Relaxed structures from a DFT study of CHCHCH adsorbed on Rh(211)

They can include metastable forms and reference structures, such as a clean host or a free molecule. Learned potentials proposed many of the starting structures, and made any amorphous part.

A slab (C3H3Rh72), relaxed in rev-vdW-DF2 with the first 36 atoms held:
78
Lattice="10.4379 0 0 -2.0876 10.227 0 0 0 25" pbc="T T F"
Rh 9.394 0.852 6
Rh 7.307 2.557 6
Rh 5.219 4.261 6
Rh 3.131 5.966 6
Rh 1.044 7.67 6
Rh -1.044 9.375 6
Rh 3.479 0 6.778
Rh 1.392 1.704 6.778
Rh -0.696 3.409 6.778
Rh 7.654 5.114 6.778
Rh 5.567 6.818 6.778
Rh 3.479 8.523 6.778
Rh 5.915 0.852 7.556
Rh 3.827 2.557 7.556
Rh 1.74 4.261 7.556
Rh -0.348 5.966 7.556
Rh 8.002 7.67 7.556
Rh 5.915 9.375 7.556
Rh 0 0 8.334
Rh 8.35 1.704 8.334
Rh 6.263 3.409 8.334
Rh 4.175 5.114 8.334
Rh 2.088 6.818 8.334
Rh 0 8.523 8.334
Rh 2.436 0.852 9.112
Rh 0.348 2.557 9.112
Rh 8.698 4.261 9.112
Rh 6.611 5.966 9.112
Rh 4.523 7.67 9.112
Rh 2.436 9.375 9.112
Rh 6.959 0 9.89
Rh 4.871 1.704 9.89
Rh 2.783 3.409 9.89
Rh 0.696 5.114 9.89
Rh -1.392 6.818 9.89
Rh 6.959 8.523 9.89
Rh 9.384 0.838 10.646
Rh 1.031 7.658 10.646
Rh 7.295 2.541 10.653
Rh 5.204 4.243 10.658
Rh 3.118 5.951 10.653
Rh -1.059 9.356 10.657
Rh 1.376 1.677 11.404
Rh 9.726 3.388 11.396
Rh 7.62 5.075 11.41
Rh 5.536 6.777 11.41
Rh 3.462 8.503 11.396
Rh 1.368 10.206 11.404
Rh 5.912 0.851 12.175
Rh 3.826 2.555 12.177
Rh 1.739 4.258 12.175
Rh -0.346 5.969 12.173
Rh 7.996 7.663 12.178
Rh 5.918 9.377 12.173
Rh 10.428 0.004 13.023
Rh 8.353 1.709 13.015
Rh 2.091 6.821 13.015
Rh 0.006 8.513 13.023
Rh 6.296 3.425 13.153
Rh 4.184 5.149 13.153
Rh 2.41 0.822 13.713
Rh 0.341 2.545 13.701
Rh 8.729 4.264 13.704
Rh 6.642 6.003 13.719
Rh 4.52 7.701 13.704
Rh 2.425 9.365 13.701
Rh 4.837 1.635 14.433
Rh 2.722 3.361 14.434
Rh 0.655 5.085 14.41
Rh 9.037 6.794 14.419
Rh 6.937 8.509 14.419
Rh 4.851 10.181 14.41
C 5.982 3.2 15.15
C 4.026 4.798 15.15
H 6.818 2.875 15.785
C 4.898 3.869 15.793
H 3.541 5.552 15.785
H 4.814 3.767 16.886

A slab (C3H3Rh72), relaxed in rev-vdW-DF2 with the first 36 atoms held:
78
Lattice="10.4379 0 0 -2.0876 10.227 0 0 0 25" pbc="T T F"
Rh 9.394 0.852 6
Rh 7.307 2.557 6
Rh 5.219 4.261 6
Rh 3.131 5.966 6
Rh 1.044 7.67 6
Rh -1.044 9.375 6
Rh 3.479 0 6.778
Rh 1.392 1.704 6.778
Rh -0.696 3.409 6.778
Rh 7.654 5.114 6.778
Rh 5.567 6.818 6.778
Rh 3.479 8.523 6.778
Rh 5.915 0.852 7.556
Rh 3.827 2.557 7.556
Rh 1.74 4.261 7.556
Rh -0.348 5.966 7.556
Rh 8.002 7.67 7.556
Rh 5.915 9.375 7.556
Rh 0 0 8.334
Rh 8.35 1.704 8.334
Rh 6.263 3.409 8.334
Rh 4.175 5.114 8.334
Rh 2.088 6.818 8.334
Rh 0 8.523 8.334
Rh 2.436 0.852 9.112
Rh 0.348 2.557 9.112
Rh 8.698 4.261 9.112
Rh 6.611 5.966 9.112
Rh 4.523 7.67 9.112
Rh 2.436 9.375 9.112
Rh 6.959 0 9.89
Rh 4.871 1.704 9.89
Rh 2.783 3.409 9.89
Rh 0.696 5.114 9.89
Rh -1.392 6.818 9.89
Rh 6.959 8.523 9.89
Rh 9.392 0.836 10.644
Rh 7.301 2.539 10.641
Rh 5.206 4.253 10.648
Rh 3.116 5.96 10.646
Rh 1.027 7.66 10.649
Rh -1.051 9.364 10.654
Rh 1.378 1.682 11.397
Rh 9.723 3.387 11.398
Rh 7.622 5.087 11.416
Rh 5.551 6.79 11.398
Rh 3.464 8.503 11.403
Rh 1.371 10.203 11.404
Rh 5.913 0.852 12.177
Rh 3.821 2.557 12.182
Rh 1.745 4.267 12.18
Rh -0.356 5.965 12.177
Rh 7.978 7.635 12.197
Rh 5.922 9.373 12.173
Rh 8.381 1.692 13.015
Rh 6.317 3.384 13.04
Rh 2.076 6.827 13.013
Rh -0.003 8.521 13.04
Rh -2.086 10.217 13.031
Rh 4.14 5.117 13.061
Rh 2.431 0.844 13.71
Rh 0.357 2.54 13.696
Rh 8.732 4.256 13.71
Rh 4.509 7.704 13.703
Rh 2.429 9.376 13.707
Rh 6.585 5.938 13.886
Rh 4.872 1.736 14.431
Rh 2.725 3.361 14.437
Rh 0.675 5.076 14.416
Rh 9.027 6.78 14.425
Rh 6.934 8.519 14.422
Rh 4.851 10.192 14.41
C 4.765 5.418 14.947
C 6.137 3.286 15.08
C 5.748 4.59 15.568
H 4.258 6.154 15.596
H 6.948 2.822 15.667
H 6.107 4.888 16.565

A slab (C3H3Rh72), relaxed in rev-vdW-DF2 with the first 36 atoms held:
78
Lattice="10.4379 0 0 -2.0876 10.227 0 0 0 25" pbc="T T F"
Rh 9.394 0.852 6
Rh 7.307 2.557 6
Rh 5.219 4.261 6
Rh 3.131 5.966 6
Rh 1.044 7.67 6
Rh -1.044 9.375 6
Rh 3.479 0 6.778
Rh 1.392 1.704 6.778
Rh -0.696 3.409 6.778
Rh 7.654 5.114 6.778
Rh 5.567 6.818 6.778
Rh 3.479 8.523 6.778
Rh 5.915 0.852 7.556
Rh 3.827 2.557 7.556
Rh 1.74 4.261 7.556
Rh -0.348 5.966 7.556
Rh 8.002 7.67 7.556
Rh 5.915 9.375 7.556
Rh 0 0 8.334
Rh 8.35 1.704 8.334
Rh 6.263 3.409 8.334
Rh 4.175 5.114 8.334
Rh 2.088 6.818 8.334
Rh 0 8.523 8.334
Rh 2.436 0.852 9.112
Rh 0.348 2.557 9.112
Rh 8.698 4.261 9.112
Rh 6.611 5.966 9.112
Rh 4.523 7.67 9.112
Rh 2.436 9.375 9.112
Rh 6.959 0 9.89
Rh 4.871 1.704 9.89
Rh 2.783 3.409 9.89
Rh 0.696 5.114 9.89
Rh -1.392 6.818 9.89
Rh 6.959 8.523 9.89
Rh 7.302 2.538 10.646
Rh 5.215 4.242 10.639
Rh 3.12 5.952 10.638
Rh 1.026 7.662 10.639
Rh -1.061 9.367 10.647
Rh 9.384 0.84 10.655
Rh 1.371 1.683 11.408
Rh 9.726 3.385 11.408
Rh 7.638 5.091 11.4
Rh 5.535 6.787 11.414
Rh 3.456 8.486 11.415
Rh 1.374 10.206 11.4
Rh 5.922 0.844 12.176
Rh 3.832 2.553 12.177
Rh 1.736 4.257 12.175
Rh -0.353 5.97 12.177
Rh 7.993 7.676 12.176
Rh 5.887 9.341 12.193
Rh 8.349 1.7 13.037
Rh 6.28 3.397 13.009
Rh 4.22 5.096 13.031
Rh 2.062 6.858 13.031
Rh -0.015 8.537 13.009
Rh 8.346 10.224 13.036
Rh 2.426 0.855 13.71
Rh 0.35 2.56 13.72
Rh 8.703 4.253 13.71
Rh 6.638 5.963 13.707
Rh 2.427 9.401 13.707
Rh 4.483 7.621 13.845
Rh 4.849 1.663 14.414
Rh 2.801 3.429 14.429
Rh 0.713 5.135 14.43
Rh 9.01 6.789 14.414
Rh 6.932 8.482 14.423
Rh 4.837 10.193 14.423
C 3.986 5.03 15.075
C 2.043 6.617 15.075
C 3.382 6.273 15.498
H 4.866 4.712 15.658
H 1.557 7.415 15.657
H 3.778 6.757 16.406

A slab (C3H3Rh72), relaxed in rev-vdW-DF2 with the first 36 atoms held:
78
Lattice="10.4379 0 0 -2.0876 10.227 0 0 0 25" pbc="T T F"
Rh 9.394 0.852 6
Rh 7.307 2.557 6
Rh 5.219 4.261 6
Rh 3.131 5.966 6
Rh 1.044 7.67 6
Rh -1.044 9.375 6
Rh 3.479 0 6.778
Rh 1.392 1.704 6.778
Rh -0.696 3.409 6.778
Rh 7.654 5.114 6.778
Rh 5.567 6.818 6.778
Rh 3.479 8.523 6.778
Rh 5.915 0.852 7.556
Rh 3.827 2.557 7.556
Rh 1.74 4.261 7.556
Rh -0.348 5.966 7.556
Rh 8.002 7.67 7.556
Rh 5.915 9.375 7.556
Rh 0 0 8.334
Rh 8.35 1.704 8.334
Rh 6.263 3.409 8.334
Rh 4.175 5.114 8.334
Rh 2.088 6.818 8.334
Rh 0 8.523 8.334
Rh 2.436 0.852 9.112
Rh 0.348 2.557 9.112
Rh 8.698 4.261 9.112
Rh 6.611 5.966 9.112
Rh 4.523 7.67 9.112
Rh 2.436 9.375 9.112
Rh 6.959 0 9.89
Rh 4.871 1.704 9.89
Rh 2.783 3.409 9.89
Rh 0.696 5.114 9.89
Rh -1.392 6.818 9.89
Rh 6.959 8.523 9.89
Rh 5.202 4.256 10.636
Rh 3.112 5.957 10.649
Rh 1.034 7.667 10.649
Rh 9.383 0.838 10.653
Rh 7.304 2.54 10.651
Rh -1.053 9.364 10.651
Rh 1.372 1.682 11.405
Rh 9.705 3.373 11.434
Rh 7.65 5.09 11.387
Rh 5.55 6.796 11.4
Rh 3.457 8.503 11.409
Rh 1.372 10.21 11.4
Rh 5.91 0.854 12.169
Rh 3.836 2.558 12.188
Rh 1.727 4.259 12.181
Rh -0.355 5.961 12.174
Rh 8.003 7.667 12.174
Rh 5.917 9.367 12.165
Rh 0 0.004 13.026
Rh 6.24 3.435 12.989
Rh 4.146 5.114 13.009
Rh 2.073 6.821 13.034
Rh -0.009 8.531 13.038
Rh 8.377 1.688 13.2
Rh 2.454 0.854 13.709
Rh 0.373 2.55 13.72
Rh 6.59 5.994 13.704
Rh 4.502 7.625 13.701
Rh 2.394 9.376 13.713
Rh 8.652 4.262 13.822
Rh 2.758 3.38 14.422
Rh 0.647 5.072 14.417
Rh 9.028 6.812 14.417
Rh 6.93 8.479 14.405
Rh 4.805 10.128 14.387
Rh 4.948 1.73 14.477
C 6.919 3.814 14.901
C 7.8 1.521 15.163
H 6.448 4.637 15.495
C 6.794 2.515 15.552
H 8.563 1.254 15.914
H 6.447 2.5 16.6

A slab (C3H3Rh72), relaxed in rev-vdW-DF2 with the first 36 atoms held:
78
Lattice="10.4379 0 0 -2.0876 10.227 0 0 0 25" pbc="T T F"
Rh 9.394 0.852 6
Rh 7.307 2.557 6
Rh 5.219 4.261 6
Rh 3.131 5.966 6
Rh 1.044 7.67 6
Rh -1.044 9.375 6
Rh 3.479 0 6.778
Rh 1.392 1.704 6.778
Rh -0.696 3.409 6.778
Rh 7.654 5.114 6.778
Rh 5.567 6.818 6.778
Rh 3.479 8.523 6.778
Rh 5.915 0.852 7.556
Rh 3.827 2.557 7.556
Rh 1.74 4.261 7.556
Rh -0.348 5.966 7.556
Rh 8.002 7.67 7.556
Rh 5.915 9.375 7.556
Rh 0 0 8.334
Rh 8.35 1.704 8.334
Rh 6.263 3.409 8.334
Rh 4.175 5.114 8.334
Rh 2.088 6.818 8.334
Rh 0 8.523 8.334
Rh 2.436 0.852 9.112
Rh 0.348 2.557 9.112
Rh 8.698 4.261 9.112
Rh 6.611 5.966 9.112
Rh 4.523 7.67 9.112
Rh 2.436 9.375 9.112
Rh 6.959 0 9.89
Rh 4.871 1.704 9.89
Rh 2.783 3.409 9.89
Rh 0.696 5.114 9.89
Rh -1.392 6.818 9.89
Rh 6.959 8.523 9.89
Rh 5.203 4.248 10.646
Rh 3.117 5.954 10.649
Rh 1.038 7.664 10.644
Rh 9.384 0.843 10.655
Rh 7.296 2.541 10.668
Rh -1.057 9.361 10.652
Rh 1.377 1.68 11.396
Rh 9.721 3.378 11.401
Rh 7.631 5.089 11.39
Rh 5.545 6.796 11.391
Rh 3.464 8.499 11.402
Rh 1.374 10.202 11.399
Rh 5.906 0.835 12.184
Rh 3.845 2.552 12.18
Rh 1.742 4.253 12.176
Rh -0.366 5.945 12.188
Rh 7.994 7.676 12.175
Rh 5.922 9.399 12.177
Rh 10.422 0.01 13.028
Rh 4.181 5.104 13.022
Rh 2.077 6.806 13.024
Rh -0.009 8.523 13.028
Rh 6.254 3.418 13.091
Rh 8.33 1.685 13.221
Rh 2.434 0.838 13.693
Rh 0.395 2.536 13.704
Rh 6.592 6.005 13.694
Rh 4.498 7.62 13.696
Rh 2.386 9.316 13.689
Rh 8.739 4.319 13.775
Rh 2.768 3.364 14.414
Rh 0.711 5.089 14.417
Rh 9.019 6.835 14.418
Rh 6.91 8.493 14.415
Rh 4.809 1.661 14.516
Rh 4.784 10.066 14.474
C 7.471 2.857 14.66
H 8.233 3.607 15.283
C 6.567 2.422 15.727
C 6.273 1.049 15.914
H 6.329 3.161 16.506
H 5.916 0.669 16.881
